Relaxed structures: C2/c ZrMo2O8(20-1) on Fd-3m C(111)

1 cell of ZrMo2O8(20-1) on 9 of C(111), with [010] along [10-1]; the film is strained by −0.2% and −3.9% in the plane and +1.8% along its normal. The learned potential PET-MAD placed the film on the substrate, for up to three pairs of terminations. DFT then relaxed up to 6 Å on each side of the interface, with the rest of the substrate held and the rest of the film rigid, and the same atoms of each slab alone.

The interface (126 C, 9 H, 14 Mo, 56 O and 7 Zr atoms), relaxed in r2SCAN+rVV10:
212
Lattice="7.5494 0 0 -3.7747 6.5379 0 0 0 48" pbc="T T F"
H 1.26 0.726 6.565
H 3.776 0.726 6.565
H 6.293 0.726 6.565
H 0.002 2.905 6.565
H 2.518 2.905 6.565
H 5.035 2.905 6.565
H -1.257 5.085 6.565
H 1.26 5.085 6.565
H 3.776 5.085 6.565
C 1.259 0.726 7.665
C 3.775 0.726 7.665
C 6.292 0.726 7.665
C 0 2.905 7.665
C 2.517 2.905 7.665
C 5.033 2.905 7.665
C -1.258 5.085 7.665
C 1.259 5.085 7.665
C 3.775 5.085 7.665
C 0.001 1.452 8.149
C 2.517 1.452 8.149
C 5.034 1.452 8.149
C -1.258 3.631 8.149
C 1.259 3.631 8.149
C 3.775 3.631 8.149
C -2.516 5.811 8.149
C 0.001 5.811 8.149
C 2.517 5.811 8.149
C 0 1.452 9.691
C 2.517 1.452 9.691
C 5.033 1.452 9.691
C -1.258 3.632 9.691
C 1.258 3.632 9.691
C 3.775 3.632 9.691
C -2.516 5.811 9.691
C 0 5.811 9.691
C 2.517 5.811 9.691
C 0 0 10.204
C 2.517 0 10.204
C 5.033 0 10.204
C -1.258 2.179 10.204
C 1.259 2.179 10.204
C 3.775 2.179 10.204
C -2.516 4.358 10.204
C 0 4.358 10.204
C 2.517 4.358 10.204
C 0 0 11.741
C 2.517 0 11.741
C 5.033 0 11.741
C -1.258 2.179 11.741
C 1.258 2.179 11.741
C 3.775 2.179 11.741
C -2.517 4.359 11.741
C 0 4.359 11.741
C 2.516 4.359 11.741
C 1.258 0.726 12.255
C 3.775 0.726 12.255
C 6.291 0.726 12.255
C 0 2.906 12.255
C 2.516 2.906 12.255
C 5.033 2.906 12.255
C -1.258 5.085 12.255
C 1.258 5.085 12.255
C 3.775 5.085 12.255
C 1.258 0.726 13.796
C 3.775 0.726 13.796
C 6.291 0.726 13.796
C 0 2.906 13.796
C 2.516 2.906 13.796
C 5.033 2.906 13.796
C -1.258 5.085 13.796
C 1.258 5.085 13.796
C 3.775 5.085 13.796
C 0 1.453 14.31
C 2.517 1.453 14.31
C 5.033 1.453 14.31
C -1.258 3.632 14.31
C 1.258 3.632 14.31
C 3.775 3.632 14.31
C -2.517 5.811 14.31
C 0 5.811 14.31
C 2.517 5.811 14.31
C 0 1.453 15.851
C 2.517 1.453 15.851
C 5.033 1.453 15.851
C -1.258 3.632 15.851
C 1.258 3.632 15.851
C 3.775 3.632 15.851
C -2.517 5.811 15.851
C 0 5.811 15.851
C 2.517 5.811 15.851
C 0 0 16.364
C 2.517 0 16.364
C 5.033 0 16.364
C -1.258 2.179 16.364
C 1.258 2.179 16.364
C 3.775 2.179 16.364
C -2.517 4.359 16.364
C 0 4.359 16.364
C 2.516 4.359 16.364
C 0.004 0 17.913
C 2.522 0.001 17.912
C 1.253 2.186 17.905
C 3.775 2.179 17.919
C 6.292 2.176 17.91
C -2.512 4.352 17.924
C 0.001 4.356 17.906
C 2.514 4.358 17.912
C 1.258 6.537 17.901
C 1.261 0.734 18.399
C 3.786 0.725 18.437
C 6.288 0.722 18.415
C -0.007 2.905 18.43
C 2.508 2.913 18.407
C 5.037 2.895 18.427
C -1.254 5.084 18.413
C 1.255 5.089 18.408
C 3.783 5.079 18.391
C 1.231 5.078 19.94
C 1.256 0.717 19.96
C 3.799 0.708 20.02
C 6.283 0.723 19.952
C -0.002 2.919 19.989
C 2.495 2.944 19.99
C 5.024 2.898 20.043
C -1.264 5.096 19.996
C 3.78 5.074 20.126
C 3.762 3.627 20.331
C -2.519 5.817 20.322
C 2.527 1.465 20.423
C -0.008 1.435 20.457
C 5.058 1.445 20.546
C -1.269 3.645 20.515
C 1.224 3.665 20.513
C -0.005 5.791 20.506
C 2.469 5.814 20.476
O 2.542 1.569 21.778
O -0.014 1.351 21.86
O -1.219 3.704 21.924
O 2.256 5.828 21.893
Zr 0.412 4.762 22.665
Mo 5.897 1.097 22.785
Mo 2.667 1.764 23.525
O -1.036 6.357 23.488
O 4.361 2.21 23.644
O 1.568 3.218 23.689
O -0.736 1.894 24.149
O 1.697 6.249 24.136
O -0.554 4.423 24.811
O 4.199 5.154 24.871
O 1.899 1.2 25.206
Mo -1.785 5.717 25.261
Zr 0.271 2.599 25.689
Mo 2.042 5.958 26.019
O 1.757 4.053 26.23
O 4.359 0.081 26.517
O 7.097 0.71 26.492
O -1.894 5.914 27.019
O -1.131 3.3 27.078
O 1.265 2.112 27.667
O 3.986 2.709 27.705
O 2.855 5.327 27.845
Mo 2.505 3.405 28.101
Zr 0.529 0.18 28.482
Mo -1.273 3.483 28.836
O -0.875 1.588 29.125
O 0.15 4.284 29.242
O -2.543 4.751 29.286
O 1.992 0.802 29.888
O 2.594 3.572 29.87
O 4.429 0.105 30.535
O 3.347 6.163 30.473
O 5.459 2.795 30.646
Mo 5.859 0.898 30.932
Zr 4.05 4.199 31.279
Mo 2.078 0.974 31.655
O -2.046 5.591 31.915
O 0.598 1.676 32.044
O 3.313 2.269 32.096
O 5.736 1.046 32.699
O 2.625 4.876 32.694
O 5.04 3.65 33.292
O 0.212 4.246 33.331
O 2.855 0.327 33.47
Mo -1.269 4.943 33.726
Zr 4.304 1.718 34.107
Mo 2.502 5.021 34.462
O 2.9 3.125 34.75
O 3.925 5.822 34.867
O 1.232 6.289 34.912
O -1.181 5.11 35.495
O 5.643 2.395 35.62
O 0.587 1.722 35.881
O 3.283 1.154 36.052
O 1.651 4.333 36.282
Mo 1.996 2.415 36.446
Zr 0.216 5.759 36.936
Mo 5.607 2.54 37.383
O 4.142 3.347 37.642
O 5.337 0.678 37.653
O -0.578 3.772 37.727
O -1.345 6.337 38.143
O 1.725 2.461 38.238
O 1.173 5.147 39.115
O 6.297 2.093 39.391
O 3.828 6.25 39.354
Zr 0.424 3.243 39.57
Mo 5.966 0.124 39.737
Mo 2.295 0.311 39.877
O 3.882 1.01 40.036
O 1.257 1.742 40.629
O -1.313 5.354 40.724
O 2.159 6.514 41.409

The strained slab of C2/c ZrMo2O8(20-1) alone (14 Mo, 56 O and 7 Zr atoms), relaxed in r2SCAN+rVV10:
77
Lattice="7.5494 0 0 -3.7747 6.5379 0 0 0 33.6" pbc="T T F"
O 2.203 1.916 6.685
O -1.221 3.082 7.378
O 5.127 0.126 7.475
O 0.177 0.878 8.08
Mo 6.14 1.582 8.215
Mo 2.265 1.761 8.355
Zr 0.481 5.171 8.502
O 3.911 2.158 8.719
O -1.19 6.331 8.694
O 1.266 3.284 8.982
O 6.275 2.095 9.948
O 1.742 5.976 9.881
O -0.519 4.651 10.35
O 1.635 1.209 10.436
O 4.19 5.09 10.424
Mo -1.888 5.879 10.702
Zr 0.281 2.668 11.142
Mo 2.04 6.03 11.666
O 1.715 4.091 11.819
O 7.103 0.754 12.042
O 4.403 0.181 12.238
O -1.874 6.008 12.467
O -1.068 3.352 12.596
O 1.334 2.116 13.182
O 4.056 2.712 13.221
O 2.924 5.331 13.36
Mo 2.575 3.409 13.616
Zr 0.599 0.184 13.997
Mo -1.204 3.487 14.351
O -0.806 1.591 14.64
O 0.219 4.288 14.757
O -2.473 4.755 14.801
O 2.061 0.805 15.403
O 2.663 3.576 15.385
O 4.498 0.109 16.05
O 3.416 6.167 15.988
O 5.529 2.799 16.161
Mo 5.928 0.902 16.447
Zr 4.12 4.202 16.794
Mo 2.148 0.978 17.17
O -1.977 5.595 17.43
O 0.667 1.68 17.559
O 3.383 2.272 17.612
O 5.805 1.05 18.214
O 2.695 4.88 18.209
O 5.109 3.654 18.807
O 0.281 4.25 18.846
O 2.924 0.33 18.985
Mo -1.2 4.946 19.241
Zr 4.373 1.722 19.622
Mo 2.571 5.024 19.977
O 2.969 3.129 20.265
O 3.994 5.825 20.383
O 1.301 6.292 20.427
O -1.112 5.114 21.01
O 5.712 2.399 21.136
O 0.656 1.726 21.396
O 3.352 1.157 21.568
O 1.72 4.337 21.797
Mo 2.066 2.418 21.962
Zr 0.285 5.763 22.452
Mo 5.676 2.544 22.899
O 5.406 0.681 23.168
O 4.212 3.351 23.157
O -0.509 3.775 23.242
O -1.276 6.341 23.659
O 1.794 2.464 23.754
O 1.243 5.151 24.63
O -1.183 2.097 24.906
O 3.898 6.254 24.869
Zr 0.493 3.247 25.085
Mo 6.035 0.128 25.252
Mo 2.364 0.315 25.392
O 3.951 1.014 25.552
O 1.326 1.745 26.145
O -1.244 5.358 26.239
O 2.229 6.518 26.924
